Relaxed structures from a DFT study of gaseous Ir(OMe); name: methoxoiridium

They can include metastable forms and fragments. An ion may have rearranged or come apart. Learned potentials proposed many of the starting structures.

The neutral form of Ir(OMe) (1 C, 3 H, 1 Ir and 1 O atoms, triplet), relaxed in ωB97X-D3(BJ):
6
pbc="F F F"
Ir -0.721 -1.706 1.408
C 0.186 0.387 -0.275
O -0.696 -0.723 -0.165
H -0.03 1.145 0.483
H 0.031 0.823 -1.266
H 1.231 0.075 -0.185

The cation of Ir(OMe) (1 C, 3 H, 1 Ir and 1 O atoms, charge +1, quartet), relaxed in ωB97X-D3(BJ):
6
pbc="F F F"
Ir -0.856 1.513 1.602
C 0.148 -0.368 -0.365
O 0.369 0.772 0.48
H 0.452 -0.076 -1.372
H -0.902 -0.671 -0.35
H 0.789 -1.17 0.005

The anion of Ir(OMe) (1 C, 3 H, 1 Ir and 1 O atoms, charge -1, doublet), relaxed in ωB97X-D3(BJ):
6
pbc="F F F"
Ir -0.674 -1.718 1.453
C 0.16 0.368 -0.283
O -0.715 -0.711 -0.211
H -0.028 1.13 0.494
H 0.037 0.858 -1.265
H 1.22 0.073 -0.19
